Relaxed structures: Fm-3m Ag(100) on Fd-3m CoAl2O4(100)

4 cells of Ag(100) on 1 of CoAl2O4(100), with [01-1] along [011]; the film is strained by −1.2% and −1.2% in the plane and +1.6% along its normal. The learned potential PET-MAD placed the film on the substrate, for up to three pairs of terminations. DFT then relaxed up to 6 Å on each side of the interface, with the rest of the substrate held and the rest of the film rigid, and the same atoms of each slab alone.

The interface (Ag24Al18Co9O36), relaxed in r2SCAN+rVV10:
87
Lattice="5.7049 0 0 0 5.7049 0 0 0 44.8" pbc="T T F"
O 1.215 5.287 7.04
O 4.208 3.502 7.529
Al 5.591 4.462 7.619
Co 2.369 5.655 8.429
O 5.655 1.711 9.339
Al 4.192 2.875 9.252
O 0.076 4.184 9.393
O 2.759 1.579 9.46
O 2.737 4.114 9.617
Al 1.321 2.836 9.679
Co 5.692 0.146 10.46
O 4.084 2.843 11.321
Al 2.868 1.418 11.481
O 1.577 2.819 11.466
Al 2.855 4.276 11.481
O 1.582 0.011 11.589
O 4.117 0.002 11.58
Co 5.626 2.852 12.497
O 2.852 1.263 13.379
O 2.852 4.442 13.379
Al 1.426 0 13.494
Al 4.279 0 13.494
O 0 1.263 13.61
O 0 4.442 13.61
Co 2.852 2.852 14.503
O 1.263 0 15.395
O 4.442 0 15.395
Al 0 1.426 15.511
Al 0 4.279 15.511
O 1.263 2.852 15.627
O 4.442 2.852 15.627
Co 2.852 0 16.52
O 0 1.59 17.412
O 0 4.115 17.412
Al 1.426 2.852 17.528
Al 4.279 2.852 17.528
O 2.852 1.59 17.644
O 2.852 4.115 17.644
Co 0 0 18.536
O 1.59 2.852 19.429
O 4.115 2.852 19.429
Al 2.852 1.426 19.545
Al 2.852 4.279 19.545
O 1.59 0 19.661
O 4.115 0 19.661
Co 0.001 2.788 20.556
O 2.848 4.446 21.442
O 2.849 1.258 21.455
Al 1.432 -0.001 21.562
Al 4.274 0.009 21.572
O 0.001 4.44 21.601
O 0.013 1.223 21.721
Co 2.727 2.859 22.558
Al 5.691 4.182 23.402
O 1.272 5.622 23.546
O 4.443 5.612 23.487
O 4.391 2.824 23.601
Al 0.055 1.377 23.705
O 1.163 2.85 23.656
Co 2.877 5.549 24.725
Al 3.802 2.398 25.271
O 5.356 1.544 25.507
O 3.305 3.999 25.79
Ag 1.724 1.277 26.829
Ag 1.744 4.106 27.455
Ag 4.468 0.982 27.555
Ag 4.701 3.931 27.599
Ag 0.37 2.476 29.451
Ag 3.141 2.493 29.49
Ag 0.355 5.386 29.505
Ag 3.15 5.366 29.563
Ag 1.744 1.084 31.583
Ag 4.609 1.086 31.551
Ag 1.745 3.923 31.569
Ag 4.606 3.921 31.557
Ag 0.323 2.503 33.633
Ag 3.175 2.503 33.633
Ag 0.323 5.355 33.633
Ag 3.175 5.355 33.633
Ag 1.747 1.075 35.715
Ag 4.599 1.075 35.715
Ag 1.747 3.927 35.715
Ag 4.599 3.927 35.715
Ag 0.32 2.503 37.759
Ag 3.172 2.503 37.759
Ag 0.32 5.355 37.759
Ag 3.172 5.355 37.759

The strained slab of Fm-3m Ag(100) alone (Ag24), relaxed in r2SCAN+rVV10:
24
Lattice="5.7049 0 0 0 5.7049 0 0 0 24" pbc="T T F"
Ag 1.744 1.075 6.836
Ag 4.596 1.075 6.836
Ag 1.744 3.927 6.836
Ag 4.596 3.927 6.836
Ag 0.318 2.5 8.88
Ag 3.171 2.5 8.88
Ag 0.318 5.352 8.88
Ag 3.171 5.352 8.88
Ag 1.745 1.074 10.963
Ag 4.598 1.074 10.963
Ag 1.745 3.926 10.963
Ag 4.598 3.926 10.963
Ag 0.32 2.501 13.038
Ag 3.173 2.501 13.038
Ag 0.32 5.353 13.038
Ag 3.173 5.353 13.038
Ag 1.744 1.072 15.12
Ag 4.597 1.072 15.12
Ag 1.744 3.925 15.12
Ag 4.597 3.925 15.12
Ag 0.317 2.5 17.164
Ag 3.17 2.5 17.164
Ag 0.317 5.353 17.164
Ag 3.17 5.353 17.164

The interface (Ag24Al18Co9O36), relaxed in r2SCAN+rVV10:
87
Lattice="5.7049 0 0 0 5.7049 0 0 0 44.8" pbc="T T F"
O 1.255 5.503 6.912
O 4.094 4.053 7.431
Al 5.629 4.783 7.579
Co 2.711 5.496 8.071
O 5.605 1.723 9.087
Al 4.186 2.963 9.126
O 2.789 1.593 9.24
O 0.092 4.169 9.254
Al 1.334 2.791 9.477
O 2.704 4.104 9.49
Co 5.703 0.186 10.296
O 4.093 2.849 11.146
Al 2.878 1.41 11.285
O 1.567 2.779 11.285
Al 2.834 4.267 11.323
O 1.576 0.01 11.418
O 4.118 0 11.405
Co 5.631 2.852 12.328
O 2.852 1.263 13.206
O 2.852 4.442 13.206
Al 1.426 0 13.321
Al 4.279 0 13.321
O 0 1.263 13.437
O 0 4.442 13.437
Co 2.852 2.852 14.33
O 1.263 0 15.223
O 4.442 0 15.223
Al 0 1.426 15.338
Al 0 4.279 15.338
O 1.263 2.852 15.454
O 4.442 2.852 15.454
Co 2.852 0 16.347
O 0 1.59 17.239
O 0 4.115 17.239
Al 1.426 2.852 17.355
Al 4.279 2.852 17.355
O 2.852 1.59 17.471
O 2.852 4.115 17.471
Co 0 0 18.364
O 1.59 2.852 19.256
O 4.115 2.852 19.256
Al 2.852 1.426 19.372
Al 2.852 4.279 19.372
O 1.59 0 19.488
O 4.115 0 19.488
Co 0 2.846 20.36
O 2.849 1.274 21.294
O 2.849 4.428 21.291
Al 4.254 0.005 21.396
O 5.667 4.454 21.448
Al 1.431 5.699 21.383
O 5.683 1.252 21.47
Co 2.835 2.852 22.508
Al 0.051 1.448 23.319
Al 0.007 4.252 23.286
O 1.239 5.688 23.296
O 4.486 5.696 23.33
O 1.149 2.879 23.38
O 4.476 2.826 23.729
Co 2.829 5.683 24.503
O 2.5 1.558 25.416
Al 3.732 2.744 25.448
O 3.226 4.358 25.75
Ag 4.833 1.542 27.528
Ag 1.894 1.493 27.596
Ag 1.86 4.369 27.596
Ag 4.82 4.385 27.568
Ag 0.487 0.089 29.622
Ag 3.349 0.092 29.616
Ag 0.496 2.945 29.631
Ag 3.342 2.937 29.622
Ag 1.914 1.512 31.68
Ag 4.768 1.514 31.68
Ag 1.918 4.366 31.699
Ag 4.766 4.364 31.677
Ag 0.489 0.086 33.745
Ag 3.341 0.086 33.745
Ag 0.489 2.939 33.745
Ag 3.341 2.939 33.745
Ag 1.913 1.51 35.828
Ag 4.765 1.51 35.828
Ag 1.913 4.363 35.828
Ag 4.765 4.363 35.828
Ag 0.486 0.086 37.872
Ag 3.338 0.086 37.872
Ag 0.486 2.938 37.872
Ag 3.338 2.938 37.872
